Relaxed crystal structures

InRh2I7 (Fdd2), relaxed in r2SCAN+rVV10:
{"group": "Fdd2", "cell": {"a": 24.398, "b": 7.826, "c": 13.502}, "sites": [["In", "8a", 0, 0, 0.675], ["Rh", "16b", 0.0697, -0.0006, 0.0369], ["I", "8a", 0, 0, 0.1896], ["I", "16b", -0.0007, 0.232, 0.9592], ["I", "16b", 0.1255, 0.262, 0.1134], ["I", "16b", 0.1316, 0.7572, 0.1156]]}

InRhI6 (R-3), relaxed in r2SCAN+rVV10:
{"group": "R-3", "cell": {"a": 6.957, "c": 19.229}, "sites": [["Rh", "3a", 0, 0, 0], ["In", "3b", 0, 0, 0.5], ["I", "18f", 0.3247, 0.3114, 0.0798]]}

InSn2I4Cl (Fmm2), relaxed in r2SCAN+rVV10:
{"group": "Fmm2", "cell": {"a": 12.33, "b": 12.384, "c": 14.889}, "sites": [["In", "8b", 0.25, 0.25, 0.255], ["Sn", "8d", 0.1808, 0, 0.9975], ["Sn", "8c", 0, 0.1738, 0.5147], ["I", "8b", 0.25, 0.25, 0.0077], ["Cl", "8d", 0.1648, 0, 0.3836], ["I", "8d", 0.1628, 0, 0.6568], ["I", "8c", 0, 0.1578, 0.154], ["I", "8c", 0, 0.1583, 0.8678]]}

PtInI7 (P-1), no spin, relaxed in r2SCAN+rVV10:
{"group": "P-1", "cell": {"a": 11.23, "b": 10.631, "c": 7.668, "alpha": 68.03, "beta": 114.83, "gamma": 119.54}, "sites": [["Pt", "2i", 0.0612, 0.854, 0.0055], ["In", "2i", 0.3379, 0.6982, 0.413], ["I", "2i", 0.9191, 0.8742, 0.1993], ["I", "2i", 0.3234, 0.9769, 0.2843], ["I", "2i", 0.0402, 0.583, 0.2187], ["I", "2i", 0.8172, 0.7398, 0.7322], ["I", "2i", 0.2013, 0.846, 0.8057], ["I", "2i", 0.53, 0.7013, 0.2897], ["I", "2i", 0.3623, 0.5797, 0.7951]]}

In2Th3I14 (C2), relaxed in r2SCAN+rVV10:
{"group": "C2", "cell": {"a": 16.121, "b": 11.902, "c": 8.125, "beta": 87.18}, "sites": [["Th", "2a", 0, 0.2105, 0], ["Th", "4c", 0.1341, 0.8572, 0.1951], ["In", "4c", 0.3314, 0.1296, 0.3452], ["I", "4c", 0.1102, 0.0064, 0.8615], ["I", "2a", 0, 0.7178, 0], ["I", "4c", 0.0997, 0.1045, 0.3223], ["I", "4c", 0.2055, 0.3181, 1.0189], ["I", "2b", 0, 0.8039, 0.5], ["I", "4c", 1.0216, 0.3844, 0.7377], ["I", "4c", 0.2513, 0.8694, 0.4787], ["I", "4c", 0.8398, 0.6062, 0.7336]]}

In2Th3I12Cl2 (C2), no spin, relaxed in r2SCAN+rVV10:
{"group": "C2", "cell": {"a": 16.094, "b": 11.714, "c": 8.105, "beta": 87.01}, "sites": [["Th", "2a", 0, 0.2, 0], ["Th", "4c", 0.1354, 0.8652, 0.1919], ["In", "4c", 0.337, 0.1326, 0.3498], ["Cl", "4c", 0.1034, 0.0145, 0.9105], ["I", "2a", 0, 0.7282, 0], ["I", "4c", 0.0925, 0.1091, 0.3302], ["I", "4c", 0.209, 0.3226, 1.0286], ["I", "2b", 0, 0.8058, 0.5], ["I", "4c", 1.0255, 0.3834, 0.744], ["I", "4c", 0.2485, 0.8759, 0.4817], ["I", "4c", 0.8381, 0.6096, 0.7392]]}

InGe2I4Cl (Fmm2), relaxed in r2SCAN+rVV10:
{"group": "Fmm2", "cell": {"a": 12.191, "b": 12.362, "c": 14.626}, "sites": [["In", "8b", 0.25, 0.25, 0.255], ["Ge", "8d", 0.2117, 0, 1.0024], ["Ge", "8c", 0, 0.2053, 0.5154], ["I", "8b", 0.25, 0.25, 0.011], ["Cl", "8d", 0.1543, 0, 0.3933], ["I", "8d", 0.1629, 0, 0.6595], ["I", "8c", 0, 0.1539, 0.1562], ["I", "8c", 0, 0.1551, 0.8726]]}

PtInI7 (P-1), relaxed in r2SCAN+rVV10:
{"group": "P-1", "cell": {"a": 11.23, "b": 10.63, "c": 7.669, "alpha": 68.03, "beta": 114.83, "gamma": 119.53}, "sites": [["Pt", "2i", 0.0612, 0.854, 0.0055], ["In", "2i", 0.3378, 0.6982, 0.4129], ["I", "2i", 0.9192, 0.8742, 0.1994], ["I", "2i", 0.3234, 0.977, 0.2841], ["I", "2i", 0.0402, 0.5829, 0.2187], ["I", "2i", 0.8172, 0.7398, 0.7323], ["I", "2i", 0.2013, 0.8461, 0.8057], ["I", "2i", 0.53, 0.7014, 0.2896], ["I", "2i", 0.3622, 0.5798, 0.795]]}
